Relaxed structures: P42/mnm TaO2(100) on Fm-3m HfO2(110)

5 cells of TaO2(100) on 4 of HfO2(110), with [010] along [001]; the film is strained by +1.8% and −0.1% in the plane and −1.2% along its normal. The learned potential PET-MAD placed the film on the substrate, for up to three pairs of terminations. DFT then relaxed up to 6 Å on each side of the interface, with the rest of the substrate held and the rest of the film rigid, and the same atoms of each slab alone.

The strained slab of P42/mnm TaO2(100) alone (50 O and 25 Ta atoms), relaxed in r2SCAN+rVV10:
75
Lattice="0 5.0379 0 -14.2494 0 0 0 0 25.6" pbc="T T F"
O -6.878 2.754 6.577
O -1.232 2.52 6.75
O -12.637 2.04 7.047
O -9.766 1.973 6.992
O -4.039 1.806 7.054
Ta -8.185 2.644 7.978
Ta -5.541 2.602 7.969
Ta -11.168 2.46 8.127
Ta -2.59 2.532 8.138
Ta -14.154 2.74 8.129
O -12.523 3.836 8.829
O -4.076 3.775 8.85
O -9.746 3.759 8.857
O -6.885 3.874 8.894
O -1.372 3.919 8.927
O -8.342 1.216 9.32
O -14.021 1.269 9.347
O -11.153 1.116 9.439
O -5.472 1.222 9.369
O -2.643 1.151 9.468
Ta -12.709 0.068 10.444
Ta -9.621 0.056 10.449
Ta -6.912 0.124 10.435
Ta -4.168 0.07 10.445
Ta -1.082 0.102 10.476
O -11.145 4.023 11.395
O -5.482 3.982 11.444
O -2.656 4.053 11.409
O -14.017 3.95 11.494
O -8.317 3.971 11.45
O -12.573 1.479 11.835
O -9.759 1.475 11.827
O -4.043 1.469 11.843
O -1.231 1.51 11.844
O -6.899 1.512 11.852
Ta -14.024 2.586 12.885
Ta -11.174 2.586 12.885
Ta -8.325 2.586 12.885
Ta -5.475 2.586 12.885
Ta -2.625 2.586 12.885
O -12.601 3.676 13.955
O -9.752 3.676 13.955
O -6.902 3.676 13.955
O -4.052 3.676 13.955
O -1.202 3.676 13.955
O -14.028 1.203 14.341
O -11.178 1.203 14.341
O -8.329 1.203 14.341
O -5.479 1.203 14.341
O -2.629 1.203 14.341
Ta -12.6 0.049 15.319
Ta -9.751 0.049 15.319
Ta -6.901 0.049 15.319
Ta -4.051 0.049 15.319
Ta -1.201 0.049 15.319
O -14.028 3.961 16.399
O -11.178 3.961 16.399
O -8.329 3.961 16.399
O -5.479 3.961 16.399
O -2.629 3.961 16.399
O -12.596 1.303 16.939
O -9.746 1.303 16.939
O -6.896 1.303 16.939
O -4.046 1.303 16.939
O -1.196 1.303 16.939
Ta -14.019 2.558 17.683
Ta -11.169 2.558 17.683
Ta -8.319 2.558 17.683
Ta -5.469 2.558 17.683
Ta -2.619 2.558 17.683
O -12.595 2.94 18.94
O -9.745 2.94 18.94
O -6.896 2.94 18.94
O -4.046 2.94 18.94
O -1.196 2.94 18.94
